Relaxed surfaces of Ho3GaO6 (Cmc21)

Miller indices refer to the conventional cell with roughly a = 8.8 Å, b = 11.1 Å, c = 5.4 Å. A slab's termination, or an adsorbate's site, needn't be the most stable one. Unless it was free, the lattice is the bulk crystal's, which may come from another functional.

A (110) slab (4 Ga, 12 Ho and 24 O atoms), relaxed in r2SCAN:
40
Lattice="5.3722 0 0 0 7.0357 0 0 0 28.5307" pbc="T T F"
O 1.539 2.812 7.866
O 1.421 5.933 8.107
Ho 2.308 0.814 8.157
Ga 2.253 4.366 8.591
O 4.042 4.493 8.929
O 3.973 0.798 9.412
Ho 5.212 2.709 9.526
O 1.236 0.986 9.955
Ho 0.022 6.107 10.046
O 1.32 4.195 10.284
O 4.041 2.839 11.414
Ho 2.737 0.862 11.575
O 3.955 6.031 11.773
O 1.265 6.282 12.053
Ho 2.484 4.446 12.166
O 1.455 2.444 12.777
Ga 5.012 2.61 12.985
O 4.033 1.138 13.58
Ho 5.174 6.229 13.647
O 4.242 3.971 14.003
O 1.556 4.627 14.528
Ho 2.488 2.369 14.884
O 1.347 0.424 14.951
Ga 2.326 5.988 15.546
O 4.141 6.154 15.754
Ho 5.17 4.152 16.364
O 3.951 2.316 16.477
O 1.269 2.567 16.757
Ho 0.051 0.7 16.955
O 1.355 5.76 17.117
O 4.006 4.403 18.247
Ho 2.709 2.492 18.485
O 3.922 0.576 18.576
Ho 2.526 5.889 19.005
O 1.287 0.764 19.119
O 1.356 4.105 19.602
Ga 4.939 4.232 19.94
Ho 4.994 0.748 20.374
O 4.107 2.665 20.424
O 4.225 5.786 20.664

A (221) slab (8 Ga, 24 Ho and 48 O atoms), relaxed in r2SCAN with the first 35 atoms held:
80
Lattice="7.0357 0 0 1.5624 12.7476 0 0 0 26.433" pbc="T T F"
Ho 4.451 0.562 11.121
O 7.437 5.628 11.071
Ga 5.961 6.766 11.083
O 2.296 8.62 11.213
Ho 6.259 3.602 11.35
O 4.631 5.542 11.56
Ho 7.721 10.143 11.573
Ho 0.877 0.412 11.838
Ho 2.339 6.514 11.781
Ga 2.637 3.075 11.873
O 6.156 8.38 11.928
Ho 4.147 9.554 12.01
O 5.702 11.327 12.129
O 6.013 1.585 12.249
O 2.585 11.009 12.464
O 2.897 1.415 12.678
O 2.442 4.521 12.981
O 6.302 3.973 13.5
O 3.967 7.521 13.452
O 1.161 7.113 13.737
Ho 4.451 5.09 14.012
O 7.437 10.156 13.962
Ga 5.961 11.294 13.974
O 0.733 0.401 14.104
Ho 6.259 8.13 14.241
Ho 6.158 1.923 14.464
O 4.631 10.07 14.451
Ho 0.877 4.94 14.729
Ho 2.339 11.042 14.672
O 4.594 0.161 14.819
Ga 2.637 7.603 14.764
Ho 2.585 1.335 14.901
O 4.139 3.107 15.02
O 6.013 6.113 15.14
O 1.022 2.789 15.355
O 7.89 7.579 7.775
O 5.834 10.993 7.783
O 0.446 1.204 8
O 2.661 10.792 8.012
O 2.41 4.091 8.264
Ho 6.142 8.792 8.338
Ga 6.069 2.214 8.374
Ho 7.823 11.84 8.423
O 4.632 1.19 8.625
Ho 0.805 5.639 8.732
O 6.147 3.951 8.827
Ga 4.277 11.232 8.788
Ho 2.351 1.999 8.879
Ho 2.395 8.691 9.012
O 5.655 6.742 9.2
Ho 4.127 4.982 9.298
O 7.607 9.767 9.407
O 2.631 6.487 9.579
O 4.444 9.527 9.672
O 4.083 12.72 9.927
O 7.862 12.226 10.504
O 3.992 3.041 10.559
O 1.188 2.594 10.727
O 2.865 5.922 15.489
O 2.441 9.035 15.828
O 6.316 8.517 16.309
O 3.945 12.09 16.272
O 8.152 11.662 16.455
O 5.837 1.989 16.799
Ga 4.359 3.134 16.909
O 0.794 4.853 17.105
Ho 4.431 9.585 17.126
Ho 6.247 12.659 17.097
O 3.026 1.879 17.177
Ho 6.145 6.495 17.362
Ho 0.845 2.615 17.51
Ho 7.884 9.516 17.576
O 4.454 4.733 17.727
Ho 2.654 6.145 17.703
Ga 2.595 12.092 17.656
O 4.262 7.548 17.855
O 6.071 10.743 17.994
O 0.94 7.416 18.213
O 2.758 10.39 18.311
O 0.619 0.8 18.568
